Relaxed structures: Fm-3m Au(111) on P63/mmc MgMoN2(0001)

2 cells of Au(111) on 2 of MgMoN2(0001), with [10-1] along [11-20]; the film is strained by +0.0% and +0.0% in the plane and +0.1% along its normal. The learned potential PET-MAD placed the film on the substrate, for up to three pairs of terminations. DFT then relaxed up to 6 Å on each side of the interface, with the rest of the substrate held and the rest of the film rigid, and the same atoms of each slab alone.

The interface (Au10Mg10Mo10N20), relaxed in r2SCAN+rVV10:
50
Lattice="2.9063 0 0 0 5.0339 0 0 0 51.2" pbc="T T F"
Mg 0.004 0.036 6.678
N 0.002 1.663 7.918
N 1.456 4.212 7.851
Mo 0 3.339 9.092
Mo 1.454 0.851 9.16
N 0.001 1.691 10.44
N 1.454 4.181 10.398
Mg 1.454 2.523 11.737
Mg 0.001 5.031 11.733
N 1.453 0.839 13.077
N 0 3.356 13.077
Mo 0 1.678 14.369
Mo 1.453 4.195 14.369
N 1.453 0.839 15.662
N 0 3.356 15.662
Mg 0 0 16.995
Mg 1.453 2.517 16.995
N 0 1.678 18.329
N 1.453 4.195 18.329
Mo 1.453 0.839 19.621
Mo 0 3.356 19.621
N 0 1.678 20.914
N 1.453 4.195 20.914
Mg 0 0 22.248
Mg 1.453 2.517 22.248
N 1.453 0.839 23.581
N 0 3.356 23.581
Mo 0 1.678 24.874
Mo 1.453 4.195 24.874
N 1.453 0.839 26.166
N 0 3.356 26.166
Mg 0 0.011 27.523
Mg 1.453 2.518 27.532
N 1.453 4.217 28.822
N 0 1.676 28.861
Mo 0 3.383 30.113
Mo 1.453 0.835 30.167
N 1.453 4.161 31.312
N 0 1.709 31.395
Mg 1.454 2.537 32.634
Au 1.456 0.665 34.869
Au 0.003 3.2 34.904
Au 0.004 1.478 37.316
Au 1.458 4.001 37.324
Au 1.459 2.311 39.676
Au 0.006 4.828 39.676
Au 1.46 0.631 42.048
Au 0.007 3.148 42.048
Au 0.009 1.474 44.478
Au 1.462 3.991 44.478

The strained slab of Fm-3m Au(111) alone (Au10), relaxed in r2SCAN+rVV10:
10
Lattice="2.9063 0 0 0 5.0339 0 0 0 23.04" pbc="T T F"
Au 1.461 0.718 6.797
Au 0.007 3.235 6.797
Au 0.009 1.55 9.174
Au 1.461 4.067 9.174
Au 1.464 2.397 11.527
Au 0.011 4.914 11.527
Au 1.465 0.717 13.9
Au 0.012 3.234 13.9
Au 0.014 1.56 16.329
Au 1.467 4.077 16.329
